Relaxed crystal structures

La3Au2N (Cmcm), relaxed in r2SCAN+rVV10:
{"group": "Cmcm", "cell": {"a": 3.914, "b": 21.546, "c": 7.317}, "sites": [["La", "4c", 0, 0.22, 0.25], ["La", "8f", 0, 0.4107, 0.5029], ["Au", "4c", 0, 0.8372, 0.25], ["Au", "4c", 0, 0.9969, 0.25], ["N", "4c", 0, 0.6562, 0.25]]}

Ba3Au2O (Cmcm), relaxed in r2SCAN+rVV10:
{"group": "Cmcm", "cell": {"a": 4.197, "b": 22.384, "c": 7.867}, "sites": [["Ba", "4c", 0, 0.2176, 0.25], ["Ba", "8f", 0, 0.413, 0.5016], ["Au", "4c", 0, 0.8378, 0.25], ["Au", "4c", 0, 0.998, 0.25], ["O", "4c", 0, 0.654, 0.25]]}

La3Au2N (Cmcm), relaxed in PBEsol:
{"group": "Cmcm", "cell": {"a": 3.897, "b": 21.336, "c": 7.253}, "sites": [["La", "4c", 0, 0.2202, 0.25], ["La", "8f", 0, 0.411, 0.5033], ["Au", "4c", 0, 0.8378, 0.25], ["Au", "4c", 0, 0.9966, 0.25], ["N", "4c", 0, 0.6569, 0.25]]}
